Relaxed crystal structures

CaSnO3 (Pnma), relaxed in r2SCANh:
{"group": "Pnma", "cell": {"a": 5.665, "b": 7.872, "c": 5.499}, "sites": [["Ca", "4c", 0.0527, 0.25, 0.4861], ["Sn", "4a", 0, 0, 0], ["O", "4c", 0.4623, 0.25, 0.6022], ["O", "8d", 0.2018, 0.5536, 0.6985]]}
